Relaxed crystal structures

In3PTe2Se (Pmn21), relaxed in r2SCAN+rVV10:
{"group": "Pmn2_1", "cell": {"a": 4.287, "b": 16.97, "c": 6.01}, "sites": [["In", "2a", 0, 0.0558, 0], ["In", "2a", 0, 0.5743, 0.035], ["In", "2a", 0, 0.8101, 0.0375], ["P", "2a", 0, 0.9384, 0.2623], ["Te", "2a", 0, 0.1999, 0.2319], ["Te", "2a", 0, 0.423, 0.2267], ["Se", "2a", 0, 0.6917, 0.2967]]}
